Relaxed structures from a DFT study of these cases:
- a 2-atom Al cluster on bare Ge(100), with buckled dimers (p(2×2))
- a single Al adatom on bare Ge(100), with buckled dimers (p(2×2))
- a 3-atom Al cluster on bare Ge(100), with buckled dimers (p(2×2))
- a 4-atom Al cluster on bare Ge(100), with buckled dimers (p(2×2))
- a 5-atom Al cluster on bare Ge(100), with buckled dimers (p(2×2))
- a 6-atom Al cluster on bare Ge(100), with buckled dimers (p(2×2))

They can include metastable forms and reference structures, such as a clean host or a free molecule. Learned potentials proposed many of the starting structures, and made any amorphous part.

A slab (AlGe56H16, net moment 1 μB), relaxed in r2SCAN+rVV10 with the first 32 atoms held:
73
Lattice="11.3135 0 0 0 11.3135 0 0 0 28.2" pbc="T T F"
H 3.683 0.842 2.007
H 9.322 0.855 2
H 4.815 1.974 2.007
H 10.459 1.992 2
H 0.855 3.665 2
H 6.499 3.683 2.007
H 1.992 4.802 2
H 7.63 4.815 2.007
H 3.665 6.512 2
H 9.34 6.499 2.007
H 4.802 7.648 2
H 10.472 7.63 2.007
H 0.842 9.34 2.007
H 6.512 9.322 2
H 1.974 10.472 2.007
H 7.648 10.459 2
Ge 2.828 0 2.938
Ge 8.485 0 2.938
Ge 0 2.828 2.938
Ge 5.657 2.828 2.938
Ge 2.828 5.657 2.938
Ge 8.485 5.657 2.938
Ge 0 8.485 2.938
Ge 5.657 8.485 2.938
Ge 1.414 1.414 4.352
Ge 7.071 1.414 4.352
Ge 4.243 4.242 4.352
Ge 9.899 4.242 4.352
Ge 1.414 7.071 4.352
Ge 7.071 7.071 4.352
Ge 4.243 9.899 4.352
Ge 9.899 9.899 4.352
Ge 5.663 0.001 5.769
Ge 8.524 2.788 5.76
Ge 2.805 2.866 5.761
Ge 0.007 5.652 5.765
Ge 5.627 5.668 5.76
Ge 2.864 8.446 5.773
Ge 8.441 8.537 5.757
Ge 0.004 11.302 5.768
Ge 4.23 1.438 7.11
Ge 7.074 4.228 7.067
Ge 9.897 7.127 7.074
Ge 1.432 9.862 7.128
Ge 9.916 1.375 7.239
Ge 1.419 4.265 7.243
Ge 4.243 7.044 7.274
Ge 7.046 9.923 7.259
Ge 8.435 5.715 8.398
Ge 2.829 0.017 8.503
Ge 5.701 2.822 8.511
Ge 0.028 8.438 8.531
Ge 0.024 2.803 8.654
Ge 5.647 8.49 8.714
Ge 8.52 11.276 8.725
Ge 2.809 5.654 8.76
Ge 9.817 4.325 9.812
Ge 7.26 7.162 10.048
Ge 1.541 1.454 10.088
Ge 7.107 1.477 10.087
Ge 4.193 4.064 10.08
Ge 1.379 7.149 10.132
Ge 9.852 9.692 10.088
Ge 4.077 9.838 10.073
Ge 6.298 5.057 10.803
Ge 0.672 10.604 10.835
Ge 4.943 0.65 10.9
Ge 10.707 6.161 11.289
Ge 8.079 3.379 11.375
Ge 3.248 2.381 11.703
Ge 8.917 8.008 11.734
Ge 2.359 8.909 11.666
Al 10.354 3.972 12.511

A slab (AlGe56H16, net moment 1 μB), relaxed in r2SCAN+rVV10 with the first 32 atoms held:
73
Lattice="11.3135 0 0 0 11.3135 0 0 0 28.2" pbc="T T F"
H 3.683 0.842 2.007
H 9.322 0.855 2
H 4.815 1.974 2.007
H 10.459 1.992 2
H 0.855 3.665 2
H 6.499 3.683 2.007
H 1.992 4.802 2
H 7.63 4.815 2.007
H 3.665 6.512 2
H 9.34 6.499 2.007
H 4.802 7.648 2
H 10.472 7.63 2.007
H 0.842 9.34 2.007
H 6.512 9.322 2
H 1.974 10.472 2.007
H 7.648 10.459 2
Ge 2.828 0 2.938
Ge 8.485 0 2.938
Ge 0 2.828 2.938
Ge 5.657 2.828 2.938
Ge 2.828 5.657 2.938
Ge 8.485 5.657 2.938
Ge 0 8.485 2.938
Ge 5.657 8.485 2.938
Ge 1.414 1.414 4.352
Ge 7.071 1.414 4.352
Ge 4.243 4.242 4.352
Ge 9.899 4.242 4.352
Ge 1.414 7.071 4.352
Ge 7.071 7.071 4.352
Ge 4.243 9.899 4.352
Ge 9.899 9.899 4.352
Ge 11.303 0.015 5.756
Ge 8.52 2.806 5.759
Ge 2.788 2.864 5.767
Ge 0.018 5.623 5.755
Ge 5.645 5.668 5.757
Ge 2.877 8.447 5.753
Ge 8.455 8.515 5.762
Ge 5.653 11.309 5.762
Ge 4.21 1.427 7.111
Ge 7.085 4.241 7.097
Ge 9.893 7.061 7.074
Ge 1.451 9.896 7.066
Ge 9.922 1.422 7.245
Ge 7.044 9.912 7.239
Ge 1.395 4.243 7.279
Ge 4.258 7.045 7.259
Ge 0.107 8.389 8.392
Ge 2.788 0.016 8.504
Ge 5.67 2.822 8.477
Ge 8.495 5.666 8.489
Ge 8.459 0.03 8.659
Ge 2.831 5.652 8.724
Ge 5.617 8.522 8.711
Ge 11.296 2.828 8.758
Ge 10.019 9.806 9.77
Ge 1.539 1.425 10.102
Ge 7.098 1.549 10.076
Ge 4.202 4.073 10.061
Ge 9.74 4.255 10.062
Ge 7.112 7.058 10.055
Ge 1.466 7.214 10.067
Ge 4.041 9.864 10.08
Ge 4.94 0.684 10.832
Ge 6.346 4.887 10.892
Ge 0.583 10.694 11.143
Ge 10.871 6.138 11.185
Ge 9.11 7.963 11.194
Ge 3.268 2.375 11.672
Ge 8.085 3.239 11.673
Ge 2.389 8.866 11.72
Al 10.079 9.793 12.611

A slab (AlGe56H16), relaxed in PBEsol with the first 32 atoms held:
73
Lattice="11.3135 0 0 0 11.3135 0 0 0 28.2" pbc="T T F"
H 3.683 0.842 2.007
H 9.322 0.855 2
H 4.815 1.974 2.007
H 10.459 1.992 2
H 0.855 3.665 2
H 6.499 3.683 2.007
H 1.992 4.802 2
H 7.63 4.815 2.007
H 3.665 6.512 2
H 9.34 6.499 2.007
H 4.802 7.648 2
H 10.472 7.63 2.007
H 0.842 9.34 2.007
H 6.512 9.322 2
H 1.974 10.472 2.007
H 7.648 10.459 2
Ge 2.828 0 2.938
Ge 8.485 0 2.938
Ge 0 2.828 2.938
Ge 5.657 2.828 2.938
Ge 2.828 5.657 2.938
Ge 8.485 5.657 2.938
Ge 0 8.485 2.938
Ge 5.657 8.485 2.938
Ge 1.414 1.414 4.352
Ge 7.071 1.414 4.352
Ge 4.243 4.242 4.352
Ge 9.899 4.242 4.352
Ge 1.414 7.071 4.352
Ge 7.071 7.071 4.352
Ge 4.243 9.899 4.352
Ge 9.899 9.899 4.352
Ge 11.3 0.015 5.755
Ge 8.515 2.812 5.767
Ge 2.797 2.852 5.777
Ge 0.019 5.622 5.755
Ge 5.656 5.664 5.762
Ge 2.877 8.449 5.758
Ge 8.455 8.515 5.769
Ge 5.652 11.308 5.77
Ge 4.213 1.414 7.145
Ge 7.08 4.237 7.129
Ge 9.894 7.056 7.084
Ge 1.454 9.909 7.073
Ge 9.917 1.419 7.242
Ge 1.395 4.24 7.274
Ge 4.272 7.05 7.253
Ge 7.044 9.914 7.253
Ge 0.106 8.397 8.39
Ge 5.668 2.819 8.512
Ge 8.485 5.689 8.52
Ge 2.788 11.31 8.537
Ge 8.447 0.052 8.672
Ge 11.303 2.816 8.748
Ge 2.856 5.64 8.701
Ge 5.61 8.53 8.728
Ge 10.018 9.829 9.779
Ge 1.563 7.255 10.05
Ge 1.563 1.457 10.122
Ge 7.095 1.557 10.115
Ge 4.186 4.068 10.08
Ge 9.71 4.184 10.081
Ge 7.089 7.054 10.074
Ge 4.037 9.857 10.121
Ge 10.772 6.267 10.691
Ge 4.913 0.711 10.795
Ge 6.336 4.872 10.861
Ge 0.615 10.696 11.084
Ge 9.093 8.002 11.195
Ge 3.269 2.388 11.725
Ge 8.044 3.252 11.744
Ge 2.362 8.887 11.774
Al 10.223 9.716 12.67

A slab (AlGe56H16, net moment 1 μB), relaxed in rev-vdW-DF2 with the first 32 atoms held:
73
Lattice="11.3135 0 0 0 11.3135 0 0 0 28.2" pbc="T T F"
H 3.683 0.842 2.007
H 9.322 0.855 2
H 4.815 1.974 2.007
H 10.459 1.992 2
H 0.855 3.665 2
H 6.499 3.683 2.007
H 1.992 4.802 2
H 7.63 4.815 2.007
H 3.665 6.512 2
H 9.34 6.499 2.007
H 4.802 7.648 2
H 10.472 7.63 2.007
H 0.842 9.34 2.007
H 6.512 9.322 2
H 1.974 10.472 2.007
H 7.648 10.459 2
Ge 2.828 0 2.938
Ge 8.485 0 2.938
Ge 0 2.828 2.938
Ge 5.657 2.828 2.938
Ge 2.828 5.657 2.938
Ge 8.485 5.657 2.938
Ge 0 8.485 2.938
Ge 5.657 8.485 2.938
Ge 1.414 1.414 4.352
Ge 7.071 1.414 4.352
Ge 4.243 4.242 4.352
Ge 9.899 4.242 4.352
Ge 1.414 7.071 4.352
Ge 7.071 7.071 4.352
Ge 4.243 9.899 4.352
Ge 9.899 9.899 4.352
Ge 11.304 0.013 5.79
Ge 8.518 2.808 5.797
Ge 2.789 2.863 5.805
Ge 0.015 5.625 5.79
Ge 5.648 5.666 5.791
Ge 2.873 8.45 5.791
Ge 8.459 8.512 5.8
Ge 5.652 11.311 5.793
Ge 1.449 9.898 7.146
Ge 4.215 1.424 7.185
Ge 7.086 4.245 7.175
Ge 9.892 7.056 7.156
Ge 9.924 1.422 7.306
Ge 1.391 4.244 7.341
Ge 4.258 7.043 7.316
Ge 7.045 9.914 7.297
Ge 0.119 8.375 8.512
Ge 2.786 0.024 8.619
Ge 5.679 2.815 8.591
Ge 8.483 5.676 8.615
Ge 8.457 0.033 8.748
Ge 2.833 5.65 8.813
Ge 5.608 8.531 8.793
Ge 11.29 2.832 8.85
Ge 10.011 9.803 9.901
Ge 1.544 1.454 10.24
Ge 7.12 1.547 10.22
Ge 4.189 4.065 10.189
Ge 9.74 4.248 10.202
Ge 7.085 7.076 10.202
Ge 1.495 7.207 10.221
Ge 4.034 9.848 10.216
Ge 4.94 0.685 10.993
Ge 6.345 4.88 11.056
Ge 0.584 10.699 11.287
Ge 10.892 6.119 11.377
Ge 9.102 7.969 11.368
Ge 3.248 2.404 11.882
Ge 8.118 3.212 11.879
Ge 2.405 8.857 11.918
Al 10.039 9.846 12.793

A slab (Al2Ge56H16), relaxed in r2SCAN+rVV10 with the first 32 atoms held:
74
Lattice="11.3135 0 0 0 11.3135 0 0 0 28.2" pbc="T T F"
H 3.683 0.842 2.007
H 9.322 0.855 2
H 4.815 1.974 2.007
H 10.459 1.992 2
H 0.855 3.665 2
H 6.499 3.683 2.007
H 1.992 4.802 2
H 7.63 4.815 2.007
H 3.665 6.512 2
H 9.34 6.499 2.007
H 4.802 7.648 2
H 10.472 7.63 2.007
H 0.842 9.34 2.007
H 6.512 9.322 2
H 1.974 10.472 2.007
H 7.648 10.459 2
Ge 2.828 0 2.938
Ge 8.485 0 2.938
Ge 0 2.828 2.938
Ge 5.657 2.828 2.938
Ge 2.828 5.657 2.938
Ge 8.485 5.657 2.938
Ge 0 8.485 2.938
Ge 5.657 8.485 2.938
Ge 1.414 1.414 4.352
Ge 7.071 1.414 4.352
Ge 4.243 4.242 4.352
Ge 9.899 4.242 4.352
Ge 1.414 7.071 4.352
Ge 7.071 7.071 4.352
Ge 4.243 9.899 4.352
Ge 9.899 9.899 4.352
Ge 11.295 0.038 5.763
Ge 2.806 2.83 5.75
Ge 8.526 2.807 5.763
Ge -0.001 5.637 5.75
Ge 5.655 5.678 5.758
Ge 2.854 8.48 5.758
Ge 8.441 8.509 5.764
Ge 5.677 11.273 5.765
Ge 4.209 1.368 7.097
Ge 7.106 4.25 7.098
Ge 9.85 7.04 7.097
Ge 1.425 9.931 7.098
Ge 1.385 4.215 7.202
Ge 4.293 7.119 7.22
Ge 9.91 1.422 7.278
Ge 7.062 9.893 7.283
Ge 5.708 2.761 8.393
Ge 11.248 8.535 8.393
Ge 2.834 5.66 8.521
Ge 8.443 5.673 8.572
Ge 2.845 11.27 8.571
Ge 8.492 0.007 8.718
Ge 0.01 2.838 8.758
Ge 5.664 8.492 8.788
Ge 4.314 4.165 9.774
Ge 1.337 7.138 9.773
Ge 6.882 1.35 10.057
Ge 9.834 9.71 10.055
Ge 1.57 1.455 10.15
Ge 9.939 4.397 10.151
Ge 7.211 7.098 10.158
Ge 4.271 10.04 10.158
Ge 7.77 3.48 10.879
Ge 0.651 10.598 10.874
Ge 6.025 5.224 11.343
Ge 2.395 8.852 11.338
Ge 3.527 2.351 11.416
Ge 10.836 6.354 11.415
Ge 5.266 0.437 11.759
Ge 8.922 8.092 11.756
Al 3.732 4.674 12.315
Al 1.845 6.565 12.317

A slab (Al2Ge56H16), relaxed in PBEsol with the first 32 atoms held:
74
Lattice="11.3135 0 0 0 11.3135 0 0 0 28.2" pbc="T T F"
H 3.683 0.842 2.007
H 9.322 0.855 2
H 4.815 1.974 2.007
H 10.459 1.992 2
H 0.855 3.665 2
H 6.499 3.683 2.007
H 1.992 4.802 2
H 7.63 4.815 2.007
H 3.665 6.512 2
H 9.34 6.499 2.007
H 4.802 7.648 2
H 10.472 7.63 2.007
H 0.842 9.34 2.007
H 6.512 9.322 2
H 1.974 10.472 2.007
H 7.648 10.459 2
Ge 2.828 0 2.938
Ge 8.485 0 2.938
Ge 0 2.828 2.938
Ge 5.657 2.828 2.938
Ge 2.828 5.657 2.938
Ge 8.485 5.657 2.938
Ge 0 8.485 2.938
Ge 5.657 8.485 2.938
Ge 1.414 1.414 4.352
Ge 7.071 1.414 4.352
Ge 4.243 4.242 4.352
Ge 9.899 4.242 4.352
Ge 1.414 7.071 4.352
Ge 7.071 7.071 4.352
Ge 4.243 9.899 4.352
Ge 9.899 9.899 4.352
Ge 11.296 0.039 5.769
Ge 2.801 2.833 5.753
Ge 8.527 2.809 5.77
Ge 11.312 5.636 5.753
Ge 5.654 5.68 5.766
Ge 2.856 8.479 5.765
Ge 8.441 8.505 5.774
Ge 5.671 11.275 5.774
Ge 4.172 1.35 7.109
Ge 7.086 4.233 7.112
Ge 9.83 7.007 7.109
Ge 1.408 9.914 7.11
Ge 1.38 4.215 7.207
Ge 4.295 7.12 7.235
Ge 9.908 1.421 7.287
Ge 7.059 9.894 7.291
Ge 5.69 2.732 8.402
Ge 11.219 8.52 8.4
Ge 2.829 5.658 8.534
Ge 8.422 5.647 8.611
Ge 2.812 11.254 8.614
Ge 8.489 0.008 8.727
Ge 0.009 2.841 8.769
Ge 5.667 8.498 8.805
Ge 4.329 4.177 9.784
Ge 1.349 7.156 9.782
Ge 6.878 1.349 10.07
Ge 9.833 9.712 10.065
Ge 1.576 1.494 10.194
Ge 9.964 4.403 10.19
Ge 7.229 7.125 10.184
Ge 4.293 10.06 10.184
Ge 0.678 10.607 10.844
Ge 7.771 3.503 10.86
Ge 2.408 8.864 11.348
Ge 3.559 2.364 11.437
Ge 6.034 5.242 11.35
Ge 10.844 6.387 11.425
Ge 5.279 0.45 11.8
Ge 8.937 8.111 11.796
Al 3.742 4.691 12.336
Al 1.85 6.579 12.341

A slab (Al2Ge56H16), relaxed in rev-vdW-DF2 with the first 32 atoms held:
74
Lattice="11.3135 0 0 0 11.3135 0 0 0 28.2" pbc="T T F"
H 3.683 0.842 2.007
H 9.322 0.855 2
H 4.815 1.974 2.007
H 10.459 1.992 2
H 0.855 3.665 2
H 6.499 3.683 2.007
H 1.992 4.802 2
H 7.63 4.815 2.007
H 3.665 6.512 2
H 9.34 6.499 2.007
H 4.802 7.648 2
H 10.472 7.63 2.007
H 0.842 9.34 2.007
H 6.512 9.322 2
H 1.974 10.472 2.007
H 7.648 10.459 2
Ge 2.828 0 2.938
Ge 8.485 0 2.938
Ge 0 2.828 2.938
Ge 5.657 2.828 2.938
Ge 2.828 5.657 2.938
Ge 8.485 5.657 2.938
Ge 0 8.485 2.938
Ge 5.657 8.485 2.938
Ge 1.414 1.414 4.352
Ge 7.071 1.414 4.352
Ge 4.243 4.242 4.352
Ge 9.899 4.242 4.352
Ge 1.414 7.071 4.352
Ge 7.071 7.071 4.352
Ge 4.243 9.899 4.352
Ge 9.899 9.899 4.352
Ge 11.3 0.036 5.798
Ge 2.806 2.831 5.784
Ge 8.524 2.811 5.799
Ge 0 5.637 5.783
Ge 5.655 5.677 5.797
Ge 2.852 8.48 5.798
Ge 8.445 8.504 5.802
Ge 5.673 11.276 5.8
Ge 4.195 1.364 7.169
Ge 7.103 4.247 7.178
Ge 9.847 7.024 7.171
Ge 1.421 9.929 7.178
Ge 9.915 1.427 7.335
Ge 1.391 4.223 7.262
Ge 4.292 7.117 7.289
Ge 7.064 9.895 7.34
Ge 5.704 2.75 8.502
Ge 11.235 8.531 8.503
Ge 2.832 5.66 8.634
Ge 8.441 5.663 8.698
Ge 2.835 11.271 8.695
Ge 8.497 0.012 8.797
Ge 0.018 2.847 8.842
Ge 5.667 8.496 8.876
Ge 4.322 4.171 9.921
Ge 1.345 7.151 9.923
Ge 6.885 1.33 10.184
Ge 9.817 9.714 10.185
Ge 1.57 1.49 10.299
Ge 9.973 4.396 10.301
Ge 7.223 7.133 10.295
Ge 4.303 10.053 10.294
Ge 7.779 3.485 11.018
Ge 0.658 10.611 11.02
Ge 6.03 5.253 11.515
Ge 2.425 8.86 11.521
Ge 3.551 2.35 11.592
Ge 10.834 6.38 11.589
Ge 5.31 0.413 11.958
Ge 8.898 8.139 11.958
Al 3.737 4.68 12.516
Al 1.849 6.567 12.52

A slab (Al3Ge56H16, net moment 1 μB), relaxed in r2SCAN+rVV10 with the first 32 atoms held:
75
Lattice="11.3135 0 0 0 11.3135 0 0 0 28.2" pbc="T T F"
H 3.683 0.842 2.007
H 9.322 0.855 2
H 4.815 1.974 2.007
H 10.459 1.992 2
H 0.855 3.665 2
H 6.499 3.683 2.007
H 1.992 4.802 2
H 7.63 4.815 2.007
H 3.665 6.512 2
H 9.34 6.499 2.007
H 4.802 7.648 2
H 10.472 7.63 2.007
H 0.842 9.34 2.007
H 6.512 9.322 2
H 1.974 10.472 2.007
H 7.648 10.459 2
Ge 2.828 0 2.938
Ge 8.485 0 2.938
Ge 0 2.828 2.938
Ge 5.657 2.828 2.938
Ge 2.828 5.657 2.938
Ge 8.485 5.657 2.938
Ge 0 8.485 2.938
Ge 5.657 8.485 2.938
Ge 1.414 1.414 4.352
Ge 7.071 1.414 4.352
Ge 4.243 4.242 4.352
Ge 9.899 4.242 4.352
Ge 1.414 7.071 4.352
Ge 7.071 7.071 4.352
Ge 4.243 9.899 4.352
Ge 9.899 9.899 4.352
Ge 11.294 0.013 5.764
Ge 8.514 2.796 5.767
Ge 2.801 2.857 5.762
Ge 0.004 5.654 5.759
Ge 5.646 5.671 5.768
Ge 2.864 8.441 5.755
Ge 8.444 8.524 5.772
Ge 5.685 11.299 5.766
Ge 4.238 1.42 7.087
Ge 7.078 4.223 7.104
Ge 9.904 7.107 7.104
Ge 1.415 9.863 7.065
Ge 1.409 4.274 7.233
Ge 9.861 1.364 7.269
Ge 4.276 7.081 7.264
Ge 7.064 9.916 7.286
Ge 2.877 11.235 8.398
Ge 5.674 2.805 8.491
Ge 8.462 5.698 8.473
Ge 11.277 8.538 8.498
Ge 0.008 2.824 8.663
Ge 2.817 5.689 8.704
Ge 5.644 8.514 8.77
Ge 8.459 11.306 8.805
Ge 1.514 1.279 9.863
Ge 4.233 4.146 10.019
Ge 9.676 4.155 10.029
Ge 1.472 7.289 10.035
Ge 6.994 1.526 10.114
Ge 7.223 7.119 10.1
Ge 9.905 9.77 10.111
Ge 4.075 9.932 10.083
Ge 6.367 4.968 10.888
Ge 10.687 6.339 10.908
Ge 5.046 0.55 11.326
Ge 0.538 10.728 11.304
Ge 3.173 2.364 11.377
Ge 8.034 3.208 11.679
Al 0.54 4.125 11.686
Ge 8.948 8.034 11.685
Ge 2.391 8.951 11.676
Al 0.614 1.489 12.579
Al 2.055 3.392 13.615

A slab (Al3Ge56H16, net moment 1 μB), relaxed in r2SCAN+rVV10 with the first 32 atoms held:
75
Lattice="11.3135 0 0 0 11.3135 0 0 0 28.2" pbc="T T F"
H 3.683 0.842 2.007
H 9.322 0.855 2
H 4.815 1.974 2.007
H 10.459 1.992 2
H 0.855 3.665 2
H 6.499 3.683 2.007
H 1.992 4.802 2
H 7.63 4.815 2.007
H 3.665 6.512 2
H 9.34 6.499 2.007
H 4.802 7.648 2
H 10.472 7.63 2.007
H 0.842 9.34 2.007
H 6.512 9.322 2
H 1.974 10.472 2.007
H 7.648 10.459 2
Ge 2.828 0 2.938
Ge 8.485 0 2.938
Ge 0 2.828 2.938
Ge 5.657 2.828 2.938
Ge 2.828 5.657 2.938
Ge 8.485 5.657 2.938
Ge 0 8.485 2.938
Ge 5.657 8.485 2.938
Ge 1.414 1.414 4.352
Ge 7.071 1.414 4.352
Ge 4.243 4.242 4.352
Ge 9.899 4.242 4.352
Ge 1.414 7.071 4.352
Ge 7.071 7.071 4.352
Ge 4.243 9.899 4.352
Ge 9.899 9.899 4.352
Ge 11.3 0.037 5.767
Ge 2.798 2.828 5.758
Ge 8.528 2.797 5.761
Ge 11.304 5.638 5.756
Ge 5.657 5.685 5.754
Ge 2.847 8.495 5.751
Ge 8.444 8.499 5.764
Ge 5.682 11.277 5.764
Ge 4.202 1.355 7.097
Ge 7.122 4.269 7.085
Ge 9.871 7.069 7.116
Ge 1.428 9.932 7.117
Ge 1.351 4.199 7.208
Ge 4.282 7.13 7.199
Ge 9.91 1.41 7.279
Ge 7.077 9.893 7.273
Ge 5.715 2.763 8.34
Ge 11.243 8.564 8.437
Ge 2.777 5.708 8.475
Ge 8.507 5.625 8.563
Ge 2.842 11.302 8.589
Ge 8.537 11.26 8.718
Ge 0.009 2.796 8.789
Ge 5.655 8.51 8.769
Ge 4.28 4.225 9.661
Ge 1.331 7.161 9.798
Ge 7.009 1.461 9.92
Ge 1.392 1.226 10.146
Ge 7.175 7.037 10.083
Ge 10.092 9.915 10.128
Ge 9.873 4.315 10.162
Ge 4.117 9.898 10.183
Ge 3.383 2.398 11.099
Ge 6.082 5.084 11.153
Ge 9.134 7.956 11.31
Ge 5.218 0.547 11.364
Ge 7.917 3.239 11.385
Ge 10.961 6.166 11.425
Ge 2.203 8.911 11.438
Ge 0.439 10.84 11.782
Al 3.866 4.597 12.324
Al 1.997 6.562 12.325
Al 5.84 2.587 12.709

A slab (Al3Ge56H16, net moment 1 μB), relaxed in r2SCAN+rVV10 with the first 32 atoms held:
75
Lattice="11.3135 0 0 0 11.3135 0 0 0 28.2" pbc="T T F"
H 3.683 0.842 2.007
H 9.322 0.855 2
H 4.815 1.974 2.007
H 10.459 1.992 2
H 0.855 3.665 2
H 6.499 3.683 2.007
H 1.992 4.802 2
H 7.63 4.815 2.007
H 3.665 6.512 2
H 9.34 6.499 2.007
H 4.802 7.648 2
H 10.472 7.63 2.007
H 0.842 9.34 2.007
H 6.512 9.322 2
H 1.974 10.472 2.007
H 7.648 10.459 2
Ge 2.828 0 2.938
Ge 8.485 0 2.938
Ge 0 2.828 2.938
Ge 5.657 2.828 2.938
Ge 2.828 5.657 2.938
Ge 8.485 5.657 2.938
Ge 0 8.485 2.938
Ge 5.657 8.485 2.938
Ge 1.414 1.414 4.352
Ge 7.071 1.414 4.352
Ge 4.243 4.242 4.352
Ge 9.899 4.242 4.352
Ge 1.414 7.071 4.352
Ge 7.071 7.071 4.352
Ge 4.243 9.899 4.352
Ge 9.899 9.899 4.352
Ge 5.66 0.008 5.759
Ge 11.275 0.018 5.758
Ge 8.516 2.786 5.764
Ge 2.797 2.87 5.764
Ge 0.038 5.638 5.758
Ge 5.654 5.649 5.758
Ge 2.85 8.448 5.756
Ge 8.463 8.522 5.756
Ge 4.256 1.476 7.11
Ge 7.058 4.18 7.11
Ge 9.911 7.08 7.077
Ge 1.402 9.89 7.077
Ge 4.231 7.027 7.221
Ge 7.082 9.943 7.222
Ge 9.899 1.397 7.279
Ge 1.414 4.259 7.278
Ge 2.774 0.058 8.407
Ge 8.54 5.598 8.406
Ge 0 8.485 8.508
Ge 5.657 2.828 8.577
Ge 5.656 8.485 8.574
Ge 0 2.828 8.719
Ge 8.422 0.052 8.759
Ge 2.892 5.605 8.758
Ge 7.151 6.988 9.817
Ge 4.162 9.982 9.819
Ge 1.631 1.523 10.07
Ge 9.682 4.133 10.07
Ge 1.442 7.152 10.066
Ge 9.873 9.818 10.067
Ge 7.015 1.543 10.172
Ge 4.298 4.114 10.171
Ge 10.612 6.242 10.857
Ge 0.704 10.727 10.858
Ge 5.05 0.52 11.317
Ge 6.263 5.138 11.315
Ge 8.889 7.969 11.41
Ge 2.427 9 11.414
Ge 3.286 2.391 11.756
Ge 8.027 3.267 11.756
Al 6.603 7.35 12.457
Al 4.719 9.621 12.457
Al 5.639 8.468 14.651

A slab (Al3Ge56H16, net moment 1 μB), relaxed in PBEsol with the first 32 atoms held:
75
Lattice="11.3135 0 0 0 11.3135 0 0 0 28.2" pbc="T T F"
H 3.683 0.842 2.007
H 9.322 0.855 2
H 4.815 1.974 2.007
H 10.459 1.992 2
H 0.855 3.665 2
H 6.499 3.683 2.007
H 1.992 4.802 2
H 7.63 4.815 2.007
H 3.665 6.512 2
H 9.34 6.499 2.007
H 4.802 7.648 2
H 10.472 7.63 2.007
H 0.842 9.34 2.007
H 6.512 9.322 2
H 1.974 10.472 2.007
H 7.648 10.459 2
Ge 2.828 0 2.938
Ge 8.485 0 2.938
Ge 0 2.828 2.938
Ge 5.657 2.828 2.938
Ge 2.828 5.657 2.938
Ge 8.485 5.657 2.938
Ge 0 8.485 2.938
Ge 5.657 8.485 2.938
Ge 1.414 1.414 4.352
Ge 7.071 1.414 4.352
Ge 4.243 4.242 4.352
Ge 9.899 4.242 4.352
Ge 1.414 7.071 4.352
Ge 7.071 7.071 4.352
Ge 4.243 9.899 4.352
Ge 9.899 9.899 4.352
Ge 11.3 0.036 5.771
Ge 2.799 2.829 5.763
Ge 8.53 2.796 5.766
Ge 11.303 5.641 5.763
Ge 5.66 5.683 5.759
Ge 2.848 8.495 5.755
Ge 8.442 8.502 5.769
Ge 5.682 11.278 5.769
Ge 4.201 1.354 7.11
Ge 7.126 4.27 7.099
Ge 9.863 7.068 7.13
Ge 1.431 9.932 7.128
Ge 1.348 4.196 7.216
Ge 4.287 7.132 7.204
Ge 9.91 1.409 7.286
Ge 7.077 9.896 7.283
Ge 5.725 2.756 8.357
Ge 2.778 5.712 8.479
Ge 11.235 8.566 8.453
Ge 8.51 5.624 8.592
Ge 2.841 11.303 8.611
Ge 8.538 11.262 8.732
Ge 0.009 2.792 8.8
Ge 5.653 8.512 8.781
Ge 4.282 4.226 9.668
Ge 1.336 7.161 9.811
Ge 7.019 1.466 9.953
Ge 7.178 7.05 10.107
Ge 1.383 1.221 10.168
Ge 9.883 4.313 10.184
Ge 4.116 9.896 10.202
Ge 10.103 9.936 10.15
Ge 3.389 2.39 11.104
Ge 6.096 5.077 11.161
Ge 9.157 7.956 11.314
Ge 5.224 0.541 11.392
Ge 7.934 3.238 11.427
Ge 10.973 6.165 11.444
Ge 2.193 8.917 11.448
Ge 0.446 10.84 11.817
Al 3.862 4.599 12.33
Al 2.007 6.567 12.346
Al 5.811 2.622 12.712

A slab (Al3Ge56H16, net moment 1 μB), relaxed in rev-vdW-DF2 with the first 32 atoms held:
75
Lattice="11.3135 0 0 0 11.3135 0 0 0 28.2" pbc="T T F"
H 3.683 0.842 2.007
H 9.322 0.855 2
H 4.815 1.974 2.007
H 10.459 1.992 2
H 0.855 3.665 2
H 6.499 3.683 2.007
H 1.992 4.802 2
H 7.63 4.815 2.007
H 3.665 6.512 2
H 9.34 6.499 2.007
H 4.802 7.648 2
H 10.472 7.63 2.007
H 0.842 9.34 2.007
H 6.512 9.322 2
H 1.974 10.472 2.007
H 7.648 10.459 2
Ge 2.828 0 2.938
Ge 8.485 0 2.938
Ge 0 2.828 2.938
Ge 5.657 2.828 2.938
Ge 2.828 5.657 2.938
Ge 8.485 5.657 2.938
Ge 0 8.485 2.938
Ge 5.657 8.485 2.938
Ge 1.414 1.414 4.352
Ge 7.071 1.414 4.352
Ge 4.243 4.242 4.352
Ge 9.899 4.242 4.352
Ge 1.414 7.071 4.352
Ge 7.071 7.071 4.352
Ge 4.243 9.899 4.352
Ge 9.899 9.899 4.352
Ge 11.302 0.034 5.801
Ge 2.799 2.829 5.795
Ge 8.526 2.799 5.796
Ge 11.302 5.643 5.794
Ge 5.66 5.68 5.791
Ge 2.845 8.494 5.785
Ge 8.446 8.499 5.798
Ge 5.679 11.281 5.799
Ge 4.199 1.354 7.175
Ge 7.129 4.275 7.167
Ge 9.869 7.073 7.195
Ge 1.427 9.928 7.19
Ge 9.912 1.413 7.335
Ge 1.354 4.204 7.272
Ge 4.282 7.127 7.26
Ge 7.077 9.896 7.333
Ge 5.719 2.762 8.456
Ge 2.773 5.717 8.58
Ge 11.234 8.572 8.561
Ge 8.516 5.63 8.688
Ge 2.838 11.298 8.701
Ge 8.54 11.263 8.806
Ge 0.014 2.796 8.872
Ge 5.653 8.507 8.852
Ge 4.275 4.229 9.801
Ge 1.329 7.16 9.954
Ge 7.024 1.454 10.062
Ge 7.181 7.07 10.223
Ge 1.371 1.224 10.277
Ge 9.896 4.307 10.3
Ge 4.119 9.876 10.312
Ge 10.095 9.956 10.277
Ge 3.38 2.39 11.259
Ge 6.092 5.095 11.304
Ge 5.238 0.519 11.531
Ge 9.124 7.991 11.515
Ge 7.942 3.228 11.559
Ge 10.968 6.157 11.615
Ge 2.201 8.916 11.619
Ge 0.422 10.878 11.981
Al 3.881 4.587 12.518
Al 2.02 6.551 12.525
Al 5.854 2.572 12.935
